Relaxed structures: Zn0.625Cd0.375S0.5625Se0.4375/Al0.3125Ga0.6875As0.6875P0.3125 on GaAs(110)

Each layer is strained to the substrate's lattice, and an alloy is one quasirandom cell.

A superlattice of the two layers (Al10As22Cd12Ga22P10S18Se14Zn20), relaxed in r2SCAN:
128
Lattice="7.9917 0 0 0 11.302 0 0 0 31.807" pbc="T T T"
Cd 7.954 5.778 0.905
Zn 3.927 11.206 0.914
Se 2.098 4.25 0.988
Zn 4.024 5.798 0.99
S 1.991 9.806 1.001
Se 5.991 9.8 1.025
Zn 0.048 11.256 1.032
Se 5.893 4.149 1.085
Zn 2.029 8.423 2.943
Se 4.093 1.129 3.031
Cd 1.959 2.624 3.044
Zn 6.017 2.621 3.023
S 3.992 7.047 3.01
S 0.01 7.22 2.99
S 7.875 1.177 3.057
Zn 5.964 8.365 3.058
S 5.897 4.132 4.812
S 1.988 9.818 4.813
S 2.096 4.278 4.946
Zn 4.027 5.575 4.861
Cd 7.953 5.622 4.94
Zn 7.958 11.046 4.915
S 6 9.704 4.983
Zn 4.024 10.973 4.969
Cd 2.033 2.733 6.933
Cd 5.962 2.713 6.918
Zn 6.022 8.419 6.949
Se 3.984 1.001 7.003
Se 0.013 1.062 6.991
Se 4.115 6.892 6.97
S 7.904 7.098 6.98
Cd 2.018 8.485 6.98
Se 2.075 4.26 9.049
Se 5.907 4.106 9.142
Zn 4.038 5.684 9.126
Cd 7.93 5.753 9.098
Se 6 9.7 9.055
Zn 0.02 11.126 9.124
Zn 3.965 11.057 9.096
S 1.984 9.814 9.157
Zn 2.032 8.416 11.039
Se 4.096 1.141 11.093
S 7.874 1.174 11.056
Cd 1.952 2.637 11.103
Zn 6.026 2.626 11.089
S 3.993 7.044 11.05
S 0.013 7.217 11.14
Zn 5.965 8.365 11.122
S 5.905 4.143 12.86
Zn 4.03 5.556 12.893
S 1.988 9.815 12.894
Zn 7.95 11.021 12.907
S 2.093 4.28 13.014
Zn 4.031 10.966 13.033
Cd 7.95 5.625 13.108
S 6.005 9.684 13.069
Se 7.979 1.141 14.937
Se 4.009 1.106 15.016
Se 4.122 6.943 14.973
Cd 2.023 2.835 15.096
Cd 5.97 2.873 15.061
Cd 1.984 8.496 15.071
S 7.867 7.051 15.218
Zn 6.023 8.536 15.163
Al 7.932 0.004 17.081
As 1.971 4.412 17.116
Ga 4.008 5.724 17.139
P 6.012 9.914 17.071
As 6.007 4.369 17.152
Ga 7.964 5.799 17.209
As 1.978 9.98 17.169
Ga 4.058 11.243 17.18
As 4.016 1.548 19.036
As 7.968 1.536 19.012
Ga 6.041 8.585 19.025
Ga 1.991 2.951 19.058
Al 6.001 2.994 19.148
As 4.011 7.201 19.073
P 7.973 7.194 19.111
Al 1.949 8.534 19.102
Al 0 0.104 21.007
Ga 3.995 0.088 21.009
As 1.994 4.381 21.047
As 6.003 9.981 21.035
P 6 4.39 21.071
Ga 4.045 5.764 21.076
Ga 7.944 5.791 21.056
As 1.989 9.977 21.059
As 4.013 1.525 22.985
As 7.975 1.525 22.988
Ga 1.993 2.925 23.006
Ga 6 2.979 22.978
P 4.009 7.181 22.996
P 7.98 7.191 22.988
Ga 2.001 8.505 23.008
Al 5.992 8.544 23.027
Ga 4.05 0.048 24.946
As 1.991 4.392 24.949
Ga 4 5.794 24.922
Ga 7.989 5.831 24.932
P 6.005 9.964 24.942
Al 7.942 0.065 24.955
As 6.003 4.392 24.973
As 1.992 9.969 24.976
As 4.018 1.541 26.894
As 7.974 1.528 26.932
Ga 1.999 2.936 26.907
As 4.014 7.173 26.94
P 7.978 7.172 26.887
Al 1.956 8.522 26.948
Ga 6.04 8.575 26.876
Al 6 2.995 26.988
Ga 7.948 5.798 28.841
Al 0.002 0.11 28.927
Ga 3.998 0.096 28.852
As 1.992 4.385 28.882
P 6.005 4.378 28.938
As 1.998 9.99 28.905
As 5.998 9.993 28.876
Ga 4.044 5.758 28.956
P 7.986 7.239 30.704
Ga 2.007 2.857 30.778
Ga 5.99 2.866 30.788
Ga 2.021 8.477 30.813
Al 5.983 8.481 30.792
As 0.005 1.477 30.942
As 3.994 1.454 30.86
P 4.013 7.148 30.885
